Relaxed point defects in Ni3B2 (P4/mbm)

Each is one defect in a periodic cell, named by the atoms that it adds and removes. Nearby atoms may have rearranged, and its site needn't be the most stable one. Unless it was free, the lattice is the bulk crystal's, which may come from another functional.

Mn in place of one Ni atom (B32MnNi47, net moment 3.5 μB), relaxed in r2SCAN:
80
Lattice="5.3579 5.3579 -5.7844 5.3579 -5.3579 -5.7844 -5.3579 -5.3579 -5.7844" pbc="T T T"
B 3.338 -4.698 -14.471
B 5.99 -3.343 -14.424
Ni 8.033 -2.68 -14.416
Ni 3.588 -6.242 -13.037
Ni 1.795 -4.449 -13.037
Ni 4.456 -3.581 -12.986
Ni 6.244 -1.792 -12.986
B 0.632 -8.701 -11.606
Ni 2.675 -8.038 -11.614
B 2.043 -5.994 -11.632
B 3.333 -4.704 -11.558
B 0.662 -3.336 -11.571
B 6.016 -3.337 -11.552
B 4.7 -2.021 -11.552
B 7.382 -0.655 -11.565
B 2.016 -0.644 -11.556
Ni 0.009 0.006 -11.556
Ni 2.668 -2.687 -11.542
Ni -0.894 -8.931 -10.123
Mn 0.932 -7.105 -10.123
Ni 3.537 -6.28 -10.123
Ni 1.757 -4.5 -10.123
Ni -0.877 -3.601 -10.123
Ni 4.473 -3.564 -10.123
Ni 0.877 -1.79 -10.123
Ni 6.259 -1.778 -10.123
Ni 3.555 -0.869 -10.123
Ni 8.931 -0.893 -10.123
Ni 1.787 0.947 -10.123
Ni 7.144 0.894 -10.123
B -2.016 -4.712 -8.665
B 3.333 -4.704 -8.688
B 0.662 -3.336 -8.674
B 6.016 -3.337 -8.693
Ni -2.671 -2.686 -8.682
Ni 2.668 -2.687 -8.703
B -0.653 -2.031 -8.68
B 4.7 -2.021 -8.693
B 7.382 -0.655 -8.68
B 2.016 -0.644 -8.689
Ni 0.009 0.006 -8.69
Ni 5.351 0.008 -8.682
B 3.325 0.663 -8.665
B 6.006 2.026 -8.68
B -0.664 -7.405 -8.639
B 2.043 -5.994 -8.613
Ni -0.001 -5.362 -8.632
Ni -3.582 -4.48 -7.252
Ni 4.456 -3.581 -7.259
Ni 6.244 -1.792 -7.259
Ni 3.557 -0.903 -7.252
Ni -1.801 -6.261 -7.209
Ni 3.588 -6.242 -7.208
Ni 1.795 -4.449 -7.208
Ni -0.879 -3.558 -7.231
Ni 0.902 -1.777 -7.231
Ni 1.776 0.878 -7.209
Ni 4.479 1.8 -7.231
Ni 6.26 3.581 -7.231
Ni -0.007 -5.35 -5.779
B -2.033 -4.694 -5.796
B 3.338 -4.698 -5.775
B 0.648 -3.332 -5.781
Ni 2.685 -2.67 -5.771
B -0.657 -2.017 -5.787
B 4.694 -2.047 -5.822
B 2.035 -0.663 -5.772
Ni -0.008 -0.011 -5.758
Ni 5.357 -0.004 -5.829
B 3.342 0.646 -5.796
Ni 2.687 2.672 -5.779
B 4.705 3.327 -5.781
Ni -0.922 -3.556 -4.338
Ni 0.889 -1.802 -4.338
Ni 3.626 -0.892 -4.338
Ni 1.81 0.876 -4.338
Ni 2.685 -2.67 -2.905
B -0.657 -2.017 -2.89
B 2.035 -0.663 -2.905
Ni -0.008 -0.011 -2.919
